Relaxed structures: Fd-3m LiGa(111) on Fm-3m K2O(111)

1 cell of LiGa(111) on 1 of K2O(111), with [1-10] along [10-1]; the film is strained by +3.1% and +3.1% in the plane and −0.4% along its normal. The learned potential PET-MAD placed the film on the substrate, for up to three pairs of terminations. DFT then relaxed up to 6 Å on each side of the interface, with the rest of the substrate held and the rest of the film rigid, and the same atoms of each slab alone.

The interface (8 Ga, 10 K, 8 Li and 5 O atoms), relaxed in r2SCAN+rVV10:
31
Lattice="4.477 0 0 -2.2385 3.8772 0 0 0 44.8" pbc="T T F"
K 2.24 1.284 6.777
O 0 2.579 7.824
K -2.235 3.873 8.731
K -0.002 2.581 10.556
O -2.236 3.875 11.47
K 2.239 1.292 12.366
K 0 0 14.193
O 2.239 1.292 15.107
K 0 2.585 16.021
K 2.239 1.292 17.849
O 0.001 2.585 18.769
K 0.001 0.001 19.645
K 0.004 2.589 21.517
O 0.004 0.004 22.348
K 2.244 1.296 23.104
Li 0.011 0.002 24.211
Ga 0.005 2.585 25.613
Ga 2.196 1.319 26.458
Li 4.461 0.011 27.195
Li 0.019 2.575 28.281
Ga 2.284 1.266 29.161
Ga -2.223 3.868 30.073
Li 0.016 2.575 30.951
Li 2.254 1.283 31.83
Ga -2.223 3.868 32.709
Ga 0.014 2.572 33.621
Li 2.247 1.278 34.458
Li -2.229 3.865 35.405
Ga 0.014 2.573 36.412
Ga 2.252 1.281 37.118
Li -2.227 3.868 38.109

The strained slab of Fd-3m LiGa(111) alone (8 Ga and 8 Li atoms), relaxed in r2SCAN+rVV10:
16
Lattice="4.477 0 0 -2.2385 3.8772 0 0 0 26.88" pbc="T T F"
Li -2.231 3.875 6.562
Ga 0.021 2.573 7.634
Ga 2.212 1.308 8.367
Li -2.238 3.877 9.345
Li 0.016 2.573 10.334
Ga 2.274 1.268 11.182
Ga 2.24 3.871 12.119
Li 0.001 2.579 12.997
Li 2.24 1.286 13.876
Ga 2.239 3.871 14.754
Ga -0.001 2.575 15.666
Li 2.232 1.282 16.503
Li 2.234 3.868 17.45
Ga 0 2.576 18.458
Ga 2.238 1.284 19.163
Li 2.236 3.872 20.155
